Relaxed structures: P4/nmm BiOI(001) on Fm-3m PbSe(100)

5 cells of BiOI(001) on 4 of PbSe(100), with [2-10] along [011]; the film is strained by −2.7% and −2.7% in the plane and +5.9% along its normal. The learned potential PET-MAD placed the film on the substrate, for up to three pairs of terminations. DFT then relaxed up to 6 Å on each side of the interface, with the rest of the substrate held and the rest of the film rigid, and the same atoms of each slab alone.

The interface (20 Bi, 20 I, 20 O, 32 Pb and 32 Se atoms), relaxed in r2SCAN+rVV10:
124
Lattice="8.6904 0 0 0 8.6904 0 0 0 56" pbc="T T F"
Pb 2.167 2.171 7.496
Pb 6.513 2.171 7.496
Se 4.343 4.338 7.475
Se 8.688 4.338 7.475
Pb 2.167 6.516 7.496
Pb 6.513 6.516 7.496
Se 4.343 8.683 7.475
Se 8.688 8.683 7.475
Pb 4.342 0 10.373
Pb 8.687 0 10.373
Se 2.168 2.169 10.381
Se 6.513 2.169 10.381
Pb 4.342 4.345 10.373
Pb 8.687 4.345 10.373
Se 2.168 6.514 10.381
Se 6.513 6.514 10.381
Se 0 0 13.582
Se 4.345 0 13.582
Pb 2.173 2.173 13.582
Pb 6.518 2.173 13.582
Se 0 4.345 13.582
Se 4.345 4.345 13.582
Pb 2.173 6.518 13.582
Pb 6.518 6.518 13.582
Pb 0 0 16.655
Pb 4.345 0 16.655
Se 2.173 2.173 16.655
Se 6.518 2.173 16.655
Pb 0 4.345 16.655
Pb 4.345 4.345 16.655
Se 2.173 6.518 16.655
Se 6.518 6.518 16.655
Se 0 0 19.727
Se 4.345 0 19.727
Pb 2.173 2.173 19.727
Pb 6.518 2.173 19.727
Se 0 4.345 19.727
Se 4.345 4.345 19.727
Pb 2.173 6.518 19.727
Pb 6.518 6.518 19.727
Pb 0 0 22.8
Pb 4.345 0 22.8
Se 2.173 2.173 22.8
Se 6.518 2.173 22.8
Pb 0 4.345 22.8
Pb 4.345 4.345 22.8
Se 2.173 6.518 22.8
Se 6.518 6.518 22.8
Se 8.685 0.004 25.911
Se 4.342 0.006 25.986
Pb 2.168 2.179 25.966
Pb 6.512 2.177 25.971
Se 4.341 4.349 26.02
Se 8.686 4.351 25.987
Pb 2.171 6.522 25.965
Pb 6.513 6.52 25.971
Pb 8.688 0.003 28.799
Pb 4.338 0.005 28.871
Se 2.148 2.181 28.866
Se 6.511 2.163 28.877
Pb 8.683 4.347 28.872
Pb 4.343 4.351 28.898
Se 2.177 6.542 28.864
Se 6.527 6.517 28.876
I 8.646 0.136 32.398
I 3.457 1.873 32.423
I 6.908 3.636 32.417
I 1.688 5.322 32.425
I 5.146 7.09 32.417
Bi 6.032 1.006 34.317
Bi 0.825 2.749 34.319
Bi 4.3 4.48 34.32
Bi 7.776 6.213 34.318
Bi 2.568 7.956 34.318
O 4.3 0.136 35.576
O 1.696 1.003 35.578
O 7.777 1.876 35.578
O 5.171 2.743 35.578
O 2.562 3.61 35.578
O 8.645 4.481 35.576
O 6.038 5.351 35.578
O 3.429 6.22 35.578
O 0.823 7.086 35.578
O 6.905 7.959 35.578
Bi 8.646 0.137 36.834
Bi 3.432 1.875 36.834
Bi 6.908 3.613 36.834
Bi 1.694 5.351 36.834
Bi 5.17 7.089 36.834
I 6.036 1.003 38.755
I 0.822 2.741 38.755
I 4.298 4.479 38.755
I 7.774 6.217 38.755
I 2.56 7.955 38.755
I 8.645 0.134 42.166
I 3.431 1.872 42.166
I 6.907 3.61 42.166
I 1.693 5.348 42.166
I 5.169 7.086 42.166
Bi 6.035 1.005 44.085
Bi 0.821 2.743 44.085
Bi 4.298 4.481 44.085
Bi 7.774 6.22 44.085
Bi 2.559 7.958 44.085
O 4.298 0.133 45.344
O 1.69 1.002 45.343
O 7.774 1.871 45.344
O 5.166 2.74 45.343
O 2.56 3.609 45.344
O 8.643 4.479 45.343
O 6.036 5.347 45.344
O 3.428 6.217 45.343
O 0.822 7.085 45.344
O 6.904 7.955 45.343
Bi 8.646 0.134 46.606
Bi 3.432 1.872 46.606
Bi 6.908 3.611 46.606
Bi 1.694 5.349 46.606
Bi 5.17 7.087 46.606
I 6.041 1.001 48.521
I 0.827 2.74 48.521
I 4.303 4.478 48.521
I 7.779 6.216 48.521
I 2.565 7.954 48.521

The strained slab of P4/nmm BiOI(001) alone (20 Bi, 20 I and 20 O atoms), relaxed in r2SCAN+rVV10:
60
Lattice="8.6904 0 0 0 8.6904 0 0 0 30.24" pbc="T T F"
I 8.645 0.137 7.061
I 3.431 1.878 7.062
I 6.907 3.614 7.061
I 1.693 5.351 7.06
I 5.172 7.089 7.062
Bi 6.038 1.009 8.973
Bi 0.823 2.747 8.973
Bi 4.3 4.486 8.973
Bi 7.775 6.224 8.972
Bi 2.562 7.96 8.973
O 4.299 0.138 10.234
O 1.691 1.007 10.234
O 7.775 1.876 10.234
O 5.167 2.746 10.234
O 2.561 3.615 10.234
O 8.643 4.484 10.233
O 6.038 5.353 10.234
O 3.43 6.22 10.235
O 0.822 7.09 10.233
O 6.904 7.959 10.235
Bi 8.645 0.141 11.493
Bi 3.431 1.879 11.493
Bi 6.907 3.617 11.493
Bi 1.693 5.355 11.493
Bi 5.169 7.093 11.493
I 6.034 1.007 13.414
I 0.82 2.745 13.414
I 4.296 4.484 13.414
I 7.772 6.222 13.414
I 2.558 7.96 13.414
I 8.643 0.138 16.825
I 3.429 1.876 16.825
I 6.905 3.614 16.825
I 1.691 5.352 16.825
I 5.167 7.09 16.825
Bi 6.034 1.01 18.744
Bi 0.82 2.748 18.744
Bi 4.296 4.486 18.744
Bi 7.772 6.224 18.744
Bi 2.558 7.962 18.744
O 4.296 0.137 20.003
O 1.689 1.007 20.002
O 7.772 1.875 20.003
O 5.165 2.745 20.002
O 2.558 3.613 20.003
O 8.641 4.483 20.002
O 6.034 5.351 20.003
O 3.427 6.221 20.002
O 0.82 7.09 20.003
O 6.903 7.959 20.002
Bi 8.644 0.139 21.266
Bi 3.43 1.877 21.266
Bi 6.906 3.615 21.266
Bi 1.692 5.353 21.266
Bi 5.168 7.091 21.266
I 6.04 1.006 23.181
I 0.826 2.744 23.181
I 4.302 4.482 23.181
I 7.778 6.22 23.181
I 2.564 7.958 23.181
